Relaxed surfaces of Mg2CdO3 (P-3m1)

Miller indices refer to the conventional cell with roughly a = 3.1 Å, c = 7.7 Å. A slab's termination, or an adsorbate's site, needn't be the most stable one. Unless it was free, the lattice is the bulk crystal's, which may come from another functional.

A (10-12) slab (4 Cd, 8 Mg and 12 O atoms), relaxed in r2SCAN:
24
Lattice="3.0797 0 0 0 9.3696 0 0 0 21.2018" pbc="T T F"
O 1.54 4.626 7.173
Cd 0 6.389 7.176
O 1.54 1.642 7.384
Mg 0 3.126 7.376
O 1.54 8.087 7.359
Mg 0 0.165 7.455
O 0 3.078 9.43
O 0 0.124 9.526
Mg 1.54 1.628 9.516
Cd 1.54 4.844 9.467
Mg 1.54 7.995 9.527
O 0 6.569 9.58
O 1.54 1.541 11.622
Mg 0 0.115 11.675
Cd 0 3.266 11.735
Mg 0 6.482 11.686
O 1.54 7.986 11.676
O 1.54 5.032 11.771
Mg 1.54 7.945 13.747
O 0 0.023 13.843
Mg 1.54 4.984 13.826
O 0 6.468 13.818
Cd 1.54 1.721 14.026
O 0 3.484 14.029

A (10-12) slab with F added as an adsorbate (8 Cd, 1 F, 16 Mg and 24 O atoms, net moment 1 μB), relaxed in r2SCAN with the first 24 atoms held:
49
Lattice="6.1595 0 0 0 9.3696 0 0 0 21.2018" pbc="T T F"
O 1.54 4.626 5.923
O 4.62 4.626 5.923
Cd 0 6.389 5.926
Cd 3.08 6.389 5.926
O 1.54 1.642 6.134
O 4.62 1.642 6.134
Mg 0 3.126 6.126
Mg 3.08 3.126 6.126
O 1.54 8.087 6.109
O 4.62 8.087 6.109
Mg 0 0.165 6.205
Mg 3.08 0.165 6.205
O 0 3.078 8.18
O 3.08 3.078 8.18
Cd 1.54 4.844 8.217
Cd 4.62 4.844 8.217
O 0 0.124 8.276
O 3.08 0.124 8.276
Mg 1.54 1.628 8.266
Mg 4.62 1.628 8.266
O 0 6.569 8.33
O 3.08 6.569 8.33
Mg 1.54 7.995 8.277
Mg 4.62 7.995 8.277
Mg 0 0.129 10.438
Mg 3.08 0.135 10.443
O 1.532 1.555 10.373
O 4.627 1.555 10.373
Cd 0 3.251 10.435
Mg 0 6.497 10.438
Mg 3.08 6.506 10.423
O 1.55 7.977 10.406
O 4.61 7.977 10.406
Cd 3.08 3.227 10.54
O 1.53 5.017 10.517
O 4.629 5.017 10.517
O 3.08 6.48 12.542
Mg 1.531 7.97 12.485
Mg 4.629 7.97 12.485
O 0 9.35 12.501
O 3.08 0.022 12.59
O -0.001 3.634 12.603
Mg 1.579 5.036 12.576
Mg 4.58 5.036 12.576
O 0 6.48 12.552
O 3.079 3.492 12.804
Cd 1.535 1.679 12.966
Cd 4.624 1.679 12.966
F 6.159 2.029 14.525

A (10-12) slab with F added as an adsorbate (8 Cd, 1 F, 16 Mg and 24 O atoms, net moment 1 μB), relaxed in r2SCAN with the first 24 atoms held:
49
Lattice="6.1595 0 0 0 9.3696 0 0 0 21.2018" pbc="T T F"
O 1.54 4.626 5.923
O 4.62 4.626 5.923
Cd 0 6.389 5.926
Cd 3.08 6.389 5.926
O 1.54 1.642 6.134
O 4.62 1.642 6.134
Mg 0 3.126 6.126
Mg 3.08 3.126 6.126
O 1.54 8.087 6.109
O 4.62 8.087 6.109
Mg 0 0.165 6.205
Mg 3.08 0.165 6.205
O 0 3.078 8.18
O 3.08 3.078 8.18
Cd 1.54 4.844 8.217
Cd 4.62 4.844 8.217
O 0 0.124 8.276
O 3.08 0.124 8.276
Mg 1.54 1.628 8.266
Mg 4.62 1.628 8.266
O 0 6.569 8.33
O 3.08 6.569 8.33
Mg 1.54 7.995 8.277
Mg 4.62 7.995 8.277
O 4.62 1.568 10.32
Mg 3.084 0.122 10.399
Mg 6.156 0.122 10.399
O 1.54 1.538 10.381
O 4.62 7.956 10.397
Cd 0.016 3.251 10.494
Cd 3.063 3.251 10.494
O 1.54 5.031 10.542
O 4.62 5.015 10.542
Mg 0.006 6.491 10.457
Mg 3.074 6.491 10.457
O 1.54 7.997 10.485
O 3.259 0.115 12.454
O 5.979 0.115 12.454
Mg 4.62 7.927 12.479
Mg 1.54 4.954 12.595
Mg 4.62 4.992 12.598
O 3.087 6.465 12.589
O 6.153 6.465 12.589
Mg 1.541 7.883 12.735
Cd 4.619 1.807 12.755
O 0.005 3.457 12.806
O 3.075 3.458 12.806
Cd 1.54 1.595 12.973
F 1.538 9.028 14.292

A (10-12) slab with F added as an adsorbate (8 Cd, 1 F, 16 Mg and 24 O atoms, net moment 1 μB), relaxed in r2SCAN with the first 24 atoms held:
49
Lattice="6.1595 0 0 0 9.3696 0 0 0 21.2018" pbc="T T F"
O 1.54 4.626 5.923
O 4.62 4.626 5.923
Cd 0 6.389 5.926
Cd 3.08 6.389 5.926
O 1.54 1.642 6.134
O 4.62 1.642 6.134
Mg 0 3.126 6.126
Mg 3.08 3.126 6.126
O 1.54 8.087 6.109
O 4.62 8.087 6.109
Mg 0 0.165 6.205
Mg 3.08 0.165 6.205
O 0 3.078 8.18
O 3.08 3.078 8.18
Cd 1.54 4.844 8.217
Cd 4.62 4.844 8.217
O 0 0.124 8.276
O 3.08 0.124 8.276
Mg 1.54 1.628 8.266
Mg 4.62 1.628 8.266
O 0 6.569 8.33
O 3.08 6.569 8.33
Mg 1.54 7.995 8.277
Mg 4.62 7.995 8.277
Mg 0.012 0.111 10.432
Mg 3.073 0.101 10.447
O 1.544 1.534 10.379
O 4.625 1.545 10.387
Mg 0.005 6.484 10.442
Mg 3.05 6.492 10.367
O 1.544 7.975 10.444
O 4.613 7.997 10.402
Cd 0.02 3.263 10.494
Cd 3.074 3.27 10.506
O 1.546 5.028 10.547
O 4.603 5.026 10.511
O 3.311 6.399 12.413
O 6.094 6.464 12.472
Mg 4.671 7.975 12.477
O 0.003 0.033 12.606
Mg 4.717 4.904 12.583
O 3.082 9.347 12.605
Mg 1.534 5.01 12.723
Mg 1.481 7.932 12.65
Cd 1.568 1.713 12.792
Cd 4.624 1.706 12.799
O 0.043 3.471 12.793
O 3.121 3.47 12.801
F 1.948 6.535 14.066

A (10-12) slab (8 Cd, 16 Mg and 24 O atoms), relaxed in HSE06+D4 with the first 24 atoms held:
48
Lattice="6.1595 0 0 0 9.3696 0 0 0 21.2018" pbc="T T F"
O 1.54 4.626 5.923
O 4.62 4.626 5.923
Cd 0 6.389 5.926
Cd 3.08 6.389 5.926
O 1.54 1.642 6.134
O 4.62 1.642 6.134
Mg 0 3.126 6.126
Mg 3.08 3.126 6.126
O 1.54 8.087 6.109
O 4.62 8.087 6.109
Mg 0 0.165 6.205
Mg 3.08 0.165 6.205
O 0 3.078 8.18
O 3.08 3.078 8.18
Cd 1.54 4.844 8.217
Cd 4.62 4.844 8.217
O 0 0.124 8.276
O 3.08 0.124 8.276
Mg 1.54 1.628 8.266
Mg 4.62 1.628 8.266
O 0 6.569 8.33
O 3.08 6.569 8.33
Mg 1.54 7.995 8.277
Mg 4.62 7.995 8.277
Mg 0 0.111 10.402
Mg 3.08 0.111 10.402
O 1.54 1.541 10.356
O 4.62 1.541 10.356
Mg 0 6.481 10.416
Mg 3.08 6.481 10.416
O 1.54 7.983 10.4
O 4.62 7.983 10.4
Cd 0 3.264 10.459
Cd 3.08 3.264 10.459
O 1.54 5.026 10.491
O 4.62 5.026 10.491
Mg 1.54 4.978 12.53
Mg 4.62 4.978 12.53
O 0 6.461 12.529
O 3.08 6.461 12.529
Mg 1.54 7.942 12.453
Mg 4.62 7.942 12.453
O 0 0.018 12.555
O 3.08 0.018 12.555
Cd 1.54 1.711 12.724
Cd 4.62 1.711 12.724
O 0 3.475 12.731
O 3.08 3.475 12.731

A (10-12) slab with F added as an adsorbate (8 Cd, 1 F, 16 Mg and 24 O atoms, net moment 1 μB), relaxed in HSE06+D4 with the first 24 atoms held:
49
Lattice="6.1595 0 0 0 9.3696 0 0 0 21.2018" pbc="T T F"
O 1.54 4.626 5.923
O 4.62 4.626 5.923
Cd 0 6.389 5.926
Cd 3.08 6.389 5.926
O 1.54 1.642 6.134
O 4.62 1.642 6.134
Mg 0 3.126 6.126
Mg 3.08 3.126 6.126
O 1.54 8.087 6.109
O 4.62 8.087 6.109
Mg 0 0.165 6.205
Mg 3.08 0.165 6.205
O 0 3.078 8.18
O 3.08 3.078 8.18
Cd 1.54 4.844 8.217
Cd 4.62 4.844 8.217
O 0 0.124 8.276
O 3.08 0.124 8.276
Mg 1.54 1.628 8.266
Mg 4.62 1.628 8.266
O 0 6.569 8.33
O 3.08 6.569 8.33
Mg 1.54 7.995 8.277
Mg 4.62 7.995 8.277
Mg 0 0.121 10.409
Mg 3.08 0.125 10.409
O 1.534 1.553 10.372
O 4.625 1.553 10.372
Cd 0 3.238 10.417
Mg 0 6.486 10.412
Mg 3.08 6.503 10.393
O 1.551 7.976 10.38
O 4.609 7.976 10.38
Cd 3.08 3.235 10.504
O 1.528 5.009 10.502
O 4.631 5.009 10.502
Mg 1.522 7.965 12.433
Mg 4.637 7.965 12.433
Mg 1.603 5.059 12.541
Mg 4.556 5.059 12.541
O 0 6.49 12.512
O 3.08 6.483 12.51
O 0 9.351 12.468
O 3.08 0.001 12.554
O -0.001 3.737 12.625
O 3.079 3.48 12.752
Cd 1.556 1.643 12.882
Cd 4.603 1.643 12.881
F 6.159 2.153 14.369

A (10-12) slab with F added as an adsorbate (8 Cd, 1 F, 16 Mg and 24 O atoms, net moment 1 μB), relaxed in HSE06+D4 with the first 24 atoms held:
49
Lattice="6.1595 0 0 0 9.3696 0 0 0 21.2018" pbc="T T F"
O 1.54 4.626 5.923
O 4.62 4.626 5.923
Cd 0 6.389 5.926
Cd 3.08 6.389 5.926
O 1.54 1.642 6.134
O 4.62 1.642 6.134
Mg 0 3.126 6.126
Mg 3.08 3.126 6.126
O 1.54 8.087 6.109
O 4.62 8.087 6.109
Mg 0 0.165 6.205
Mg 3.08 0.165 6.205
O 0 3.078 8.18
O 3.08 3.078 8.18
Cd 1.54 4.844 8.217
Cd 4.62 4.844 8.217
O 0 0.124 8.276
O 3.08 0.124 8.276
Mg 1.54 1.628 8.266
Mg 4.62 1.628 8.266
O 0 6.569 8.33
O 3.08 6.569 8.33
Mg 1.54 7.995 8.277
Mg 4.62 7.995 8.277
Mg 3.052 6.488 10.343
Mg 0.013 0.11 10.403
Mg 3.074 0.097 10.422
O 1.546 1.534 10.363
O 4.627 1.544 10.37
Mg 0.001 6.479 10.418
O 1.545 7.971 10.429
O 4.612 7.994 10.382
Cd 0.022 3.261 10.463
Cd 3.076 3.269 10.477
O 1.55 5.027 10.526
O 4.604 5.015 10.481
O 3.325 6.393 12.39
O 6.089 6.458 12.436
Mg 4.679 7.978 12.436
Mg 4.726 4.887 12.533
O 0.002 0.035 12.572
Mg 1.472 7.938 12.603
O 3.08 9.342 12.568
Cd 1.57 1.705 12.74
Cd 4.624 1.697 12.745
O 0.048 3.461 12.748
Mg 1.523 5.007 12.675
O 3.126 3.459 12.754
F 1.972 6.54 13.999

A (10-12) slab (5 Cd, 10 Mg and 15 O atoms), relaxed in r2SCAN:
30
Lattice="3.0751 0 0 0 9.3573 0 0 0 23.3865" pbc="T T F"
O 1.538 4.618 7.161
Cd 0 6.377 7.167
Mg 0 0.159 7.444
O 1.538 1.637 7.372
Mg 0 3.125 7.36
O 1.538 8.073 7.351
O 0 3.08 9.412
O 0 0.121 9.519
Mg 1.538 1.622 9.499
Cd 1.538 4.852 9.464
Mg 1.538 7.981 9.528
O 0 6.562 9.581
O 1.538 1.546 11.596
Mg 0 0.096 11.667
Cd 0 3.294 11.693
Mg 0 6.492 11.72
O 1.538 7.973 11.693
O 1.538 5.041 11.791
O 0 0.026 13.806
Cd 1.538 1.736 13.922
Mg 1.538 4.965 13.887
O 0 6.467 13.867
Mg 1.538 7.964 13.859
O 0 3.508 13.974
Mg 0 6.429 15.942
Mg 0 3.463 16.026
O 1.538 4.951 16.014
O 1.538 7.872 16.036
Cd 0 0.21 16.22
O 1.538 1.97 16.225
